Relaxed structures from a DFT study of interstitial H in amorphous In-Sn oxide (In:Sn = 9:1)

They can include metastable forms and reference structures, such as a clean host or a free molecule. Learned potentials proposed many of the starting structures, and made any amorphous part.

A periodic cell (HIn54O93Sn6, charge +1), relaxed in r2SCAN:
154
Lattice="12.5471 0 0 0 12.5471 0 0 0 12.5471" pbc="T T T"
In 4.9 4.667 0.184
Sn 10.875 5.026 0.158
O 11.607 0.121 0.43
O 2.04 11.221 0.399
In 3.786 1.647 0.586
O 12.374 3.753 0.895
O 1.629 1.455 0.99
O 7.11 4.85 1.162
O 11.815 6.565 1.222
O 9.323 11.215 1.241
O 7.838 1.777 1.255
In 5.036 11.293 1.294
O 6.346 7.934 1.421
O 9.325 7.902 1.364
In 7.917 9.532 1.446
O 3.719 9.553 1.44
O 12.049 9.767 1.436
Sn 1.534 9.491 1.475
In 1.191 5.938 1.611
O 4.779 3.158 1.698
In 12.039 1.88 1.764
O 4.192 5.891 1.76
O 9.893 4.931 2.06
In 7.853 6.509 2.155
Sn 11.154 11.519 2.16
O 4.052 0.297 2.294
O 2.016 7.734 2.335
O 6.78 11.192 2.34
H 10.335 5.728 2.413
In 6.801 3.19 2.484
In 8.217 0.247 2.581
In 4.483 7.871 2.554
In 11.013 8.174 2.586
O 10.281 0.775 2.806
In 2.076 12.473 2.763
O 0.084 0.152 3.11
O 1.634 10.464 3.217
In 3.806 4.575 3.36
O 1.635 5.245 3.516
O 8.109 9.199 3.527
O 12.015 2.857 3.604
O 10.813 10.297 3.722
O 6.628 1.454 3.755
O 2.969 2.674 3.928
O 8.213 3.73 4.01
O 10.073 6.757 4.023
In 10.261 4.016 4.066
O 7.182 6.52 4.184
O 12.487 8.101 4.157
In 4.587 1.172 4.263
O 3.854 6.75 4.347
O 4.938 9.213 4.308
O 5.529 4.074 4.428
In 1.842 7.246 4.505
In 6.744 10.504 4.457
In 0.196 10.194 4.743
O 8.442 12.214 4.652
In 1.174 3.646 4.839
O 2.793 12.418 4.782
In 11.641 1.085 4.878
In 8.571 7.946 5.103
Sn 7.194 4.908 5.419
O 5.46 11.853 5.365
In 7.963 1.643 5.465
O 11.711 4.693 5.487
O 10.014 2.283 5.562
In 3.727 10.567 5.587
In 11.443 6.823 5.672
In 9.732 10.882 5.655
O 1.9 9.466 5.808
O 11.707 11.745 5.869
O 0.664 2.011 6.05
In 4.899 7.484 5.997
O 10.426 8.802 6.028
O 2.735 4.499 6.121
O 7.894 9.899 6.145
O 4.524 1.627 6.338
O 9.049 5.024 6.359
O 0.906 6.824 6.376
O 6.95 3.22 6.546
In 4.622 3.695 6.526
In 2.451 0.952 6.591
O 5.659 5.654 6.756
O 7.726 7.363 6.931
In 10.695 3.717 7.094
O 5.113 9.327 7.057
O 7.566 0.854 7.412
O 3.541 11.784 7.442
In 5.599 12.473 7.442
O 3.302 7.401 7.496
In 1.327 8.49 7.616
In 2.162 5.523 7.826
O 10.885 6.789 7.788
O 9.828 11.075 7.921
In 7.118 9.108 7.988
O 0.961 0.177 8.066
In 10.339 8.884 8.116
O 2.622 2.392 8.24
In 8.78 6.077 8.222
O 11.113 2.025 8.259
O 0.339 4.432 8.28
O 12.208 9.639 8.414
In 11.719 11.834 8.532
In 0.616 2.304 8.579
In 6.984 2.776 8.63
O 5.077 3.62 8.656
O 6.833 11.065 8.782
In 4.144 8.809 8.921
In 8.541 12.441 9.023
O 10.223 4.558 9.059
In 5.447 5.697 9.25
In 2.376 11.641 9.24
O 7.46 4.905 9.337
O 1.028 6.929 9.253
O 8.838 8.117 9.327
O 2.123 9.457 9.281
O 5.582 0.947 9.408
Sn 11.834 5.847 9.378
O 5.991 7.851 9.361
O 3.367 5.495 9.6
O 8.359 1.988 9.94
In 3.934 2.228 9.853
O 4.151 10.717 9.996
O 10.435 0.213 10.073
In 10.439 2.516 10.222
O 0.434 11.376 10.38
O 11.335 7.541 10.482
In 0.07 9.3 10.588
In 5.885 11.649 10.646
O 2.753 0.6 10.721
O 0.156 2.128 10.74
In 2.33 6.785 10.932
O 12.208 4.97 11.139
O 3.972 8.039 11.077
O 10.597 9.853 11.231
O 7.925 12.173 11.195
Sn 9.567 8.107 11.318
O 5.932 5.959 11.413
O 6.227 3.28 11.488
In 7.807 4.691 11.526
O 3.374 3.164 11.696
In 6.029 8.044 11.712
In 0.949 0.251 11.827
In 1.233 3.592 11.825
O 9.333 6.148 11.804
In 3.335 9.896 11.775
In 9.941 11.711 11.81
In 7.223 1.529 11.869
O 9.704 3.52 11.929
O 7.895 9.003 11.871
O 1.474 8.622 12.056
O 5.539 10.163 12.144
O 5.351 0.4 12.38
O 2.153 5.4 12.443

A periodic cell (HIn54O93Sn6, charge +1), relaxed in HSE06:
154
Lattice="12.5471 0 0 0 12.5471 0 0 0 12.5471" pbc="T T T"
In 4.969 4.673 0.219
Sn 10.883 5.02 0.172
O 11.613 0.095 0.42
O 2.038 11.199 0.369
In 3.786 1.665 0.608
O 12.357 3.703 0.865
O 1.645 1.412 1.001
O 7.117 4.852 1.192
O 11.827 6.543 1.233
O 9.328 11.197 1.229
O 7.819 1.751 1.264
In 5.054 11.304 1.284
O 6.318 7.95 1.435
O 3.723 9.571 1.43
O 12.057 9.746 1.441
O 9.293 7.867 1.468
Sn 1.534 9.497 1.456
In 7.934 9.519 1.478
In 1.21 5.958 1.606
O 4.805 3.16 1.698
In 12.048 1.853 1.76
O 4.191 5.893 1.762
O 9.932 4.889 2.075
Sn 11.158 11.503 2.145
In 7.796 6.526 2.176
O 4.053 0.29 2.292
O 2.021 7.748 2.323
O 6.785 11.19 2.34
H 10.292 5.719 2.431
In 6.822 3.175 2.496
In 8.225 0.232 2.587
In 4.459 7.895 2.553
In 11.022 8.151 2.595
O 10.286 0.752 2.775
In 2.08 12.462 2.763
O 0.085 0.14 3.09
O 1.624 10.466 3.195
In 3.824 4.585 3.358
O 1.64 5.246 3.505
O 12.028 2.835 3.599
O 8.066 9.204 3.557
O 10.807 10.279 3.693
O 6.622 1.459 3.775
O 2.991 2.702 3.921
O 8.224 3.723 4.022
In 10.278 3.981 4.059
O 10.092 6.755 4.054
O 7.206 6.51 4.204
O 12.496 8.096 4.153
In 4.583 1.176 4.267
O 3.84 6.773 4.342
O 4.913 9.233 4.312
O 5.533 4.093 4.434
In 1.83 7.232 4.495
In 6.726 10.504 4.475
In 0.189 10.186 4.715
O 8.447 12.224 4.651
In 1.197 3.637 4.83
O 2.803 12.431 4.776
In 11.659 1.079 4.87
In 8.585 7.95 5.101
Sn 7.198 4.9 5.421
O 5.454 11.851 5.383
In 7.965 1.64 5.472
O 11.701 4.676 5.49
O 10.021 2.266 5.555
In 3.716 10.575 5.587
In 9.734 10.886 5.64
In 11.449 6.812 5.678
O 1.882 9.496 5.812
O 11.7 11.735 5.804
O 0.685 2.002 6.023
In 4.867 7.475 6.004
O 10.433 8.814 6.016
O 2.738 4.496 6.143
O 7.901 9.917 6.151
O 4.509 1.641 6.332
O 9.028 5.001 6.383
O 0.906 6.836 6.368
O 6.943 3.217 6.549
In 4.631 3.704 6.529
In 2.446 0.949 6.596
O 5.674 5.666 6.741
O 7.774 7.389 6.94
In 10.676 3.719 7.085
O 5.111 9.306 7.055
O 7.554 0.86 7.416
O 3.536 11.795 7.437
In 5.589 12.492 7.441
O 3.287 7.413 7.489
In 1.323 8.5 7.605
In 2.165 5.539 7.83
O 10.893 6.795 7.783
O 9.847 11.092 7.918
In 7.103 9.115 7.97
O 0.931 0.168 8.068
In 10.335 8.888 8.084
O 2.608 2.363 8.25
In 8.787 6.079 8.214
O 11.116 2.067 8.271
O 0.372 4.441 8.313
O 12.199 9.621 8.432
In 0.611 2.304 8.589
In 6.977 2.786 8.63
In 11.719 11.81 8.588
O 5.077 3.624 8.666
O 6.828 11.071 8.778
In 4.142 8.809 8.919
O 10.231 4.581 9.044
In 8.534 12.444 9.013
O 2.132 9.467 9.247
In 2.367 11.635 9.225
O 7.464 4.924 9.344
In 5.459 5.702 9.276
O 1.033 6.934 9.261
O 8.85 8.134 9.313
O 5.562 0.95 9.404
Sn 11.843 5.85 9.375
O 5.985 7.858 9.358
O 3.388 5.534 9.584
O 8.35 1.997 9.928
In 3.913 2.215 9.853
O 4.145 10.714 9.995
O 10.416 0.216 10.077
In 10.427 2.531 10.215
O 0.428 11.359 10.387
O 11.336 7.537 10.474
In 0.063 9.288 10.592
In 5.872 11.661 10.632
O 2.73 0.582 10.689
O 0.16 2.128 10.736
In 2.344 6.792 10.927
O 12.184 4.967 11.138
O 3.976 8.05 11.081
O 10.588 9.843 11.235
O 7.916 12.188 11.184
Sn 9.563 8.104 11.264
O 5.951 5.976 11.433
O 6.267 3.303 11.519
In 7.833 4.712 11.525
O 3.358 3.147 11.696
In 6.026 8.061 11.722
In 0.958 0.242 11.823
In 1.217 3.601 11.811
O 9.348 6.17 11.833
In 3.343 9.902 11.771
In 9.931 11.701 11.805
In 7.215 1.531 11.875
O 9.7 3.544 11.909
O 7.912 8.953 11.914
O 1.477 8.623 12.04
O 5.543 10.179 12.133
O 5.336 0.414 12.371
O 2.113 5.411 12.424

A periodic cell (HIn54O93Sn6, charge +1), relaxed in r2SCAN:
154
Lattice="12.5471 0 0 0 12.5471 0 0 0 12.5471" pbc="T T T"
O 1.898 10.966 0.115
In 4.879 4.662 0.195
Sn 10.878 5.037 0.219
O 11.62 0.086 0.441
In 3.793 1.63 0.6
O 12.339 3.682 0.861
O 1.657 1.383 0.987
O 7.027 4.86 1.14
O 12.063 6.602 1.106
O 7.821 1.758 1.238
O 9.345 11.182 1.246
O 9.429 7.923 1.335
In 5.068 11.319 1.335
O 6.388 7.872 1.44
In 7.961 9.479 1.481
O 3.742 9.603 1.467
O 12.119 9.745 1.534
In 1.494 6.006 1.585
Sn 1.612 9.647 1.631
O 4.763 3.167 1.726
O 3.991 5.882 1.748
In 11.874 1.894 1.771
O 9.805 4.987 1.922
In 8.087 6.38 2.125
Sn 11.164 11.502 2.183
O 4.057 0.295 2.336
O 2.07 7.852 2.403
O 6.806 11.16 2.358
In 6.837 3.196 2.462
In 11.135 7.988 2.537
In 8.21 0.228 2.568
In 4.56 7.857 2.584
O 10.239 0.769 2.762
In 2.058 0.381 2.999
O 0.028 0.259 3.153
O 1.671 10.739 3.257
In 3.776 4.49 3.374
O 1.67 5.252 3.512
O 11.915 2.935 3.592
O 8.168 9.209 3.556
O 6.672 1.464 3.748
O 2.832 2.507 3.827
O 10.86 10.374 3.796
In 10.287 4.362 3.878
O 8.251 3.78 3.975
O 7.226 6.496 4.133
O 10.111 6.708 4.053
O 12.517 8.131 4.173
In 4.676 1.122 4.308
O 4.976 9.218 4.327
O 5.492 4.023 4.428
O 3.895 6.754 4.36
In 1.883 7.268 4.532
In 6.787 10.501 4.48
O 8.445 12.199 4.651
In 1.085 3.668 4.813
In 0.232 10.266 4.753
In 11.579 1.14 4.898
O 2.848 12.441 4.888
In 8.573 7.922 5.111
Sn 7.198 4.897 5.384
O 5.495 11.851 5.39
In 7.984 1.628 5.469
O 11.708 4.73 5.484
O 9.974 2.249 5.618
In 3.752 10.573 5.611
In 11.47 6.862 5.704
In 9.748 10.878 5.661
O 1.919 9.472 5.803
O 11.714 11.793 5.945
O 0.658 2.028 6.034
In 4.949 7.495 6.01
O 10.405 8.784 6.038
O 2.739 4.455 6.05
O 7.909 9.897 6.173
O 9.028 5.06 6.349
O 4.546 1.639 6.354
O 0.937 6.824 6.371
O 6.962 3.22 6.525
In 2.469 0.993 6.633
In 4.636 3.699 6.552
O 5.652 5.635 6.745
O 7.649 7.361 6.919
In 10.646 3.702 7.031
O 5.122 9.338 7.078
O 7.557 0.854 7.422
O 3.303 7.428 7.486
O 3.558 11.779 7.478
In 5.609 12.458 7.48
In 1.348 8.497 7.625
In 2.153 5.503 7.758
O 10.87 6.793 7.785
O 9.83 11.068 7.932
In 7.13 9.111 8.013
O 1.007 0.212 8.067
In 10.357 8.892 8.13
O 11.123 2.013 8.244
In 8.768 6.089 8.203
O 2.635 2.439 8.261
O 0.347 4.434 8.267
O 12.238 9.666 8.339
In 11.714 11.909 8.432
In 0.615 2.33 8.571
In 7.005 2.778 8.611
O 5.101 3.602 8.667
O 6.854 11.065 8.798
In 4.145 8.802 8.928
O 10.216 4.54 9.009
In 8.553 12.443 9.027
In 5.465 5.684 9.248
O 1.011 6.905 9.184
O 7.469 4.915 9.341
O 8.814 8.143 9.305
In 2.375 11.631 9.258
O 5.584 0.93 9.438
Sn 11.813 5.829 9.363
O 5.964 7.855 9.406
O 2.1 9.418 9.397
O 3.383 5.487 9.51
O 8.353 1.984 9.929
In 3.946 2.215 9.873
O 4.192 10.695 9.964
O 10.432 0.222 10.072
In 10.434 2.524 10.202
O 0.386 11.421 10.306
O 11.31 7.575 10.396
In 0.05 9.359 10.517
O 2.766 0.559 10.743
O 0.163 2.113 10.723
In 5.913 11.637 10.658
In 2.316 6.726 10.824
O 12.184 4.985 11.141
O 3.894 8.024 11.175
O 7.934 12.173 11.208
Sn 9.563 8.109 11.308
O 10.607 9.85 11.254
O 5.889 5.947 11.408
O 6.212 3.276 11.484
In 7.813 4.68 11.538
O 3.368 3.13 11.705
In 0.927 0.245 11.81
In 7.225 1.535 11.847
In 1.2 3.571 11.824
O 9.335 6.158 11.782
In 6.028 8.014 11.755
In 3.436 9.92 11.776
In 9.95 11.714 11.815
O 9.701 3.528 11.892
O 7.892 8.983 11.891
O 1.114 8.255 12.083
O 5.56 10.155 12.166
O 2.185 5.354 12.342
O 5.353 0.381 12.397
H 0.378 7.724 12.495

A periodic cell (HIn54O93Sn6, charge +1), relaxed in HSE06:
154
Lattice="12.5471 0 0 0 12.5471 0 0 0 12.5471" pbc="T T T"
O 1.887 10.932 0.098
In 4.932 4.661 0.217
Sn 10.882 5.03 0.219
O 11.622 0.063 0.436
In 3.797 1.64 0.612
O 12.303 3.626 0.831
O 1.691 1.342 0.983
O 12.082 6.567 1.124
O 7.794 1.729 1.244
O 7.042 4.852 1.159
O 9.351 11.159 1.235
In 5.086 11.334 1.335
O 9.409 7.896 1.444
O 6.36 7.885 1.452
In 7.974 9.457 1.516
O 3.744 9.634 1.476
In 1.532 6.023 1.576
Sn 1.616 9.667 1.642
O 12.131 9.733 1.553
O 4.785 3.166 1.722
O 3.981 5.872 1.741
In 11.839 1.881 1.784
O 9.823 4.976 1.922
In 8.1 6.355 2.136
Sn 11.163 11.493 2.17
O 4.065 0.296 2.345
O 2.075 7.87 2.386
O 6.81 11.154 2.365
In 6.856 3.181 2.471
In 11.163 7.949 2.535
In 8.207 0.213 2.575
In 4.552 7.884 2.588
O 10.228 0.747 2.729
In 2.058 0.387 2.998
O 0.023 0.28 3.137
O 1.65 10.76 3.255
In 3.785 4.475 3.353
O 1.681 5.253 3.502
O 11.9 2.936 3.599
O 8.139 9.222 3.591
O 6.669 1.471 3.768
O 2.836 2.529 3.812
O 10.86 10.391 3.788
In 10.298 4.375 3.878
O 8.267 3.776 3.978
O 7.279 6.48 4.13
O 10.146 6.686 4.082
O 12.525 8.13 4.168
In 4.676 1.114 4.316
O 3.881 6.79 4.347
O 4.958 9.242 4.338
O 5.494 4.046 4.419
In 1.871 7.256 4.516
In 6.775 10.504 4.507
In 0.22 10.264 4.744
O 8.439 12.204 4.652
In 1.097 3.668 4.808
In 11.597 1.14 4.907
O 2.855 12.458 4.885
In 8.592 7.923 5.104
Sn 7.203 4.891 5.375
O 5.489 11.853 5.41
In 7.984 1.622 5.48
O 11.711 4.715 5.502
O 9.977 2.204 5.646
In 3.741 10.585 5.614
In 9.748 10.887 5.646
In 11.482 6.853 5.716
O 1.904 9.502 5.809
O 11.71 11.789 5.917
O 0.678 2.023 6.01
In 4.906 7.494 6.016
O 10.414 8.791 6.018
O 2.742 4.457 6.074
O 7.918 9.915 6.188
O 4.53 1.657 6.345
O 9.015 5.03 6.358
O 0.943 6.837 6.361
O 6.956 3.221 6.521
In 4.646 3.714 6.545
In 2.464 0.993 6.639
O 5.671 5.653 6.708
O 7.707 7.378 6.923
In 10.628 3.69 7.022
O 5.12 9.319 7.08
O 7.538 0.862 7.431
O 3.29 7.439 7.484
O 3.554 11.79 7.476
In 5.597 12.474 7.485
In 1.346 8.506 7.614
In 2.156 5.519 7.763
O 10.876 6.802 7.781
O 9.843 11.085 7.927
In 7.116 9.112 7.997
O 0.984 0.207 8.069
In 10.346 8.9 8.091
In 8.778 6.082 8.185
O 11.134 2.052 8.263
O 2.626 2.408 8.274
O 0.387 4.441 8.31
O 12.223 9.648 8.347
In 11.715 11.889 8.466
In 0.617 2.331 8.592
In 6.997 2.788 8.605
O 5.101 3.611 8.667
O 6.846 11.068 8.796
In 4.142 8.804 8.93
O 10.225 4.561 8.989
In 8.544 12.444 9.02
O 1.014 6.912 9.186
In 2.367 11.626 9.248
O 7.473 4.935 9.343
In 5.475 5.689 9.278
O 8.821 8.165 9.286
O 5.564 0.931 9.44
Sn 11.822 5.831 9.359
O 5.955 7.858 9.404
O 2.105 9.432 9.355
O 3.402 5.525 9.496
O 8.342 1.991 9.915
In 3.93 2.205 9.874
O 4.184 10.69 9.971
O 10.412 0.222 10.073
In 10.419 2.531 10.196
O 0.378 11.404 10.311
O 11.304 7.563 10.389
In 0.039 9.346 10.505
In 5.903 11.642 10.649
O 2.745 0.543 10.72
O 0.169 2.108 10.727
In 2.325 6.728 10.818
O 12.158 4.977 11.138
O 3.891 8.034 11.182
Sn 9.55 8.106 11.244
O 10.594 9.836 11.246
O 7.926 12.185 11.198
O 5.902 5.959 11.427
O 6.247 3.294 11.504
In 7.832 4.696 11.532
O 3.363 3.12 11.704
In 0.932 0.234 11.81
In 7.218 1.535 11.848
In 1.183 3.57 11.821
O 9.339 6.183 11.814
In 6.022 8.023 11.777
In 3.447 9.925 11.785
In 9.943 11.699 11.809
O 9.692 3.549 11.867
O 7.905 8.932 11.932
O 1.104 8.238 12.039
O 5.56 10.168 12.162
O 2.143 5.355 12.322
O 5.34 0.387 12.391
H 0.382 7.71 12.457

A periodic cell (HIn54O93Sn6, charge -1), relaxed in r2SCAN:
154
Lattice="12.5471 0 0 0 12.5471 0 0 0 12.5471" pbc="T T T"
In 4.919 4.64 0.2
Sn 10.835 5.045 0.26
O 2.085 11.226 0.384
O 11.655 0.143 0.469
In 3.813 1.626 0.571
O 12.344 3.709 0.884
O 1.679 1.445 1.029
O 7.026 4.818 1.125
O 9.376 11.143 1.179
O 7.857 1.755 1.257
O 11.936 6.529 1.257
In 5.062 11.278 1.303
O 3.772 9.528 1.445
O 6.391 7.866 1.455
O 9.385 7.893 1.465
Sn 1.611 9.528 1.515
In 7.972 9.464 1.509
In 1.343 5.994 1.617
O 12.138 9.709 1.643
O 4.792 3.132 1.717
O 4.08 5.873 1.744
In 11.967 1.883 1.788
O 9.736 4.914 1.949
In 8.054 6.353 2.103
Sn 11.166 11.489 2.153
O 4.09 0.286 2.31
O 6.812 11.157 2.338
O 2.06 7.784 2.422
In 6.852 3.182 2.483
In 8.228 0.214 2.567
In 4.547 7.844 2.588
In 11.108 7.994 2.608
In 2.086 0.04 2.799
O 10.27 0.729 2.806
O 0.08 0.176 3.141
O 1.741 10.54 3.239
In 3.806 4.542 3.369
O 1.658 5.267 3.539
O 11.937 2.921 3.608
O 8.156 9.244 3.594
O 6.653 1.451 3.751
O 10.828 10.35 3.781
O 2.943 2.651 3.927
In 10.298 4.37 3.904
O 8.271 3.723 4.025
O 7.245 6.464 4.105
O 10.125 6.686 4.13
O 12.5 8.116 4.239
In 4.619 1.183 4.265
O 4.978 9.21 4.324
O 5.532 4.04 4.414
O 3.897 6.745 4.377
In 6.771 10.523 4.492
In 1.878 7.268 4.565
O 8.424 12.196 4.648
In 0.242 10.247 4.706
In 1.132 3.676 4.836
O 2.817 12.449 4.803
In 11.614 1.119 4.877
In 8.568 7.92 5.103
Sn 7.189 4.894 5.392
O 5.463 11.862 5.369
In 7.985 1.639 5.465
O 11.723 4.728 5.521
In 3.734 10.575 5.578
In 9.759 10.882 5.63
O 9.999 2.2 5.652
In 11.462 6.876 5.791
O 1.921 9.466 5.811
O 11.779 11.772 5.882
O 0.665 2.039 6.039
In 4.961 7.484 6.029
O 2.715 4.5 6.129
O 10.359 8.787 6.114
O 7.9 9.908 6.191
O 4.542 1.636 6.338
O 9.047 5.042 6.336
O 0.935 6.844 6.427
O 6.965 3.219 6.543
In 2.463 0.984 6.588
In 4.6 3.69 6.552
O 5.616 5.598 6.746
O 7.538 7.309 6.816
In 10.661 3.676 7.042
O 5.099 9.358 7.061
O 7.555 0.845 7.42
O 3.556 11.795 7.444
O 3.315 7.425 7.498
In 5.614 12.453 7.46
In 1.323 8.536 7.654
In 2.169 5.556 7.836
O 9.861 11.213 7.795
O 10.89 6.869 7.874
In 7.096 9.079 7.966
O 1.022 0.235 8.054
In 8.751 6.05 8.153
In 10.297 9.028 8.227
O 11.17 2.032 8.269
O 2.666 2.416 8.25
O 0.39 4.471 8.361
O 12.238 9.702 8.404
In 11.75 11.917 8.446
In 0.656 2.356 8.588
In 6.985 2.752 8.625
O 5.084 3.618 8.676
O 6.857 11.042 8.79
In 4.151 8.828 8.93
O 10.231 4.554 9.002
In 8.581 12.417 9.028
O 8.713 7.92 9.187
O 7.452 4.883 9.314
In 5.445 5.697 9.255
O 0.999 6.971 9.274
O 2.151 9.474 9.323
In 2.41 11.681 9.251
O 5.591 0.936 9.414
Sn 11.814 5.87 9.414
O 5.968 7.842 9.351
O 3.366 5.535 9.601
O 8.384 1.969 9.912
In 3.962 2.24 9.886
O 4.186 10.743 9.997
O 10.488 0.224 10.076
In 10.463 2.506 10.224
O 10.018 9.893 10.29
O 0.501 11.464 10.322
O 11.342 7.613 10.582
O 0.198 2.144 10.741
In 0.012 9.421 10.653
In 5.942 11.633 10.662
O 2.799 0.623 10.766
In 2.312 6.848 10.919
O 3.99 8.045 11.099
Sn 9.457 8.085 11.107
O 12.129 4.989 11.177
O 7.983 12.152 11.194
O 5.922 5.937 11.406
O 6.241 3.231 11.463
In 7.814 4.665 11.498
O 3.38 3.187 11.723
In 10.057 11.492 11.695
In 1.2 3.63 11.831
O 9.286 6.176 11.799
In 6.011 8.011 11.794
In 3.347 9.91 11.76
In 0.966 0.272 11.853
In 7.298 1.508 11.859
O 9.69 3.53 11.887
O 7.895 8.937 11.928
O 1.501 8.648 12.086
O 5.556 10.146 12.147
H 11.543 10.244 12.083
O 5.396 0.382 12.394
O 2.129 5.426 12.386

A periodic cell (HIn54O93Sn6, charge -1), relaxed in HSE06:
154
Lattice="12.5471 0 0 0 12.5471 0 0 0 12.5471" pbc="T T T"
In 4.961 4.638 0.222
Sn 10.839 5.039 0.259
O 2.087 11.202 0.346
O 11.67 0.113 0.462
In 3.815 1.639 0.591
O 12.305 3.653 0.851
O 1.705 1.411 1.031
O 7.037 4.814 1.15
O 9.386 11.113 1.156
O 7.823 1.732 1.264
O 11.956 6.495 1.279
In 5.075 11.29 1.302
O 3.776 9.546 1.445
O 6.373 7.874 1.475
O 9.375 7.875 1.542
In 7.985 9.448 1.54
Sn 1.615 9.543 1.499
In 1.38 6.021 1.615
O 12.148 9.696 1.638
O 4.808 3.136 1.716
O 4.07 5.874 1.742
In 11.935 1.86 1.79
O 9.753 4.916 1.947
In 8.062 6.337 2.119
Sn 11.165 11.475 2.135
O 4.09 0.281 2.318
O 6.82 11.155 2.338
O 2.063 7.809 2.419
In 6.863 3.173 2.499
In 8.222 0.207 2.575
In 4.539 7.869 2.595
In 11.131 7.969 2.606
In 2.081 0.055 2.811
O 10.258 0.704 2.76
O 0.07 0.194 3.123
O 1.716 10.564 3.213
In 3.821 4.545 3.36
O 1.667 5.272 3.533
O 11.924 2.918 3.606
O 8.127 9.245 3.62
O 6.651 1.456 3.775
O 10.824 10.344 3.756
O 2.96 2.675 3.92
In 10.312 4.381 3.896
O 8.292 3.72 4.029
O 7.291 6.446 4.11
O 10.152 6.676 4.155
O 12.505 8.115 4.236
In 4.617 1.181 4.274
O 4.963 9.237 4.324
O 5.546 4.057 4.396
O 3.886 6.775 4.371
In 6.766 10.525 4.514
In 1.869 7.267 4.558
O 8.428 12.196 4.648
In 0.235 10.242 4.681
In 1.148 3.676 4.829
O 2.824 12.459 4.804
In 11.63 1.12 4.881
In 8.584 7.92 5.101
Sn 7.198 4.884 5.386
O 5.462 11.862 5.389
In 7.989 1.627 5.479
O 11.72 4.715 5.532
In 3.731 10.581 5.583
In 9.769 10.883 5.622
O 10.003 2.159 5.676
In 11.47 6.872 5.802
O 1.911 9.485 5.805
O 11.777 11.761 5.825
O 0.686 2.035 6.009
In 4.928 7.473 6.04
O 10.364 8.794 6.114
O 2.72 4.498 6.15
O 7.911 9.924 6.202
O 4.524 1.651 6.332
O 9.033 5.017 6.353
O 0.938 6.858 6.422
O 6.959 3.214 6.54
In 4.611 3.701 6.55
In 2.455 0.982 6.596
O 5.634 5.603 6.707
O 7.575 7.318 6.814
In 10.639 3.671 7.033
O 5.094 9.337 7.054
O 7.539 0.846 7.428
O 3.551 11.805 7.443
O 3.303 7.431 7.495
In 5.603 12.468 7.465
In 1.321 8.546 7.644
In 2.173 5.57 7.841
O 9.886 11.232 7.792
O 10.902 6.876 7.87
In 7.086 9.076 7.949
O 0.994 0.23 8.056
In 8.755 6.051 8.146
In 10.297 9.031 8.218
O 11.179 2.077 8.287
O 2.652 2.391 8.259
O 0.43 4.484 8.409
O 12.233 9.686 8.43
In 11.753 11.893 8.509
In 0.655 2.36 8.61
In 6.976 2.758 8.622
O 5.082 3.624 8.678
O 6.844 11.043 8.783
In 4.154 8.826 8.928
O 10.241 4.58 8.986
In 8.571 12.409 9.019
O 8.716 7.918 9.168
In 2.404 11.678 9.242
O 7.453 4.896 9.319
In 5.456 5.699 9.288
O 1.003 6.987 9.291
O 5.958 7.834 9.328
O 2.166 9.485 9.286
O 5.571 0.943 9.413
Sn 11.822 5.879 9.413
O 3.384 5.564 9.589
O 8.373 1.976 9.899
In 3.944 2.235 9.884
O 4.181 10.738 9.999
O 10.469 0.227 10.083
In 10.444 2.515 10.217
O 9.944 9.903 10.275
O 0.5 11.449 10.328
O 11.322 7.628 10.56
O 2.777 0.615 10.732
O 0.202 2.147 10.745
In 0.03 9.4 10.661
In 5.928 11.641 10.651
In 2.33 6.845 10.916
O 4.001 8.049 11.102
Sn 9.44 8.085 11.072
O 12.114 5.005 11.181
O 7.96 12.171 11.178
O 5.932 5.95 11.429
O 6.271 3.252 11.486
In 7.831 4.681 11.496
O 3.374 3.177 11.724
In 10.041 11.476 11.683
In 1.181 3.635 11.83
O 9.295 6.191 11.813
In 6.004 8.018 11.834
In 3.363 9.909 11.76
In 0.977 0.265 11.852
In 7.282 1.51 11.861
O 9.685 3.547 11.867
O 7.902 8.884 11.968
O 1.517 8.639 12.076
O 5.557 10.16 12.144
H 11.522 10.19 12.053
O 5.375 0.39 12.388
O 2.097 5.428 12.374
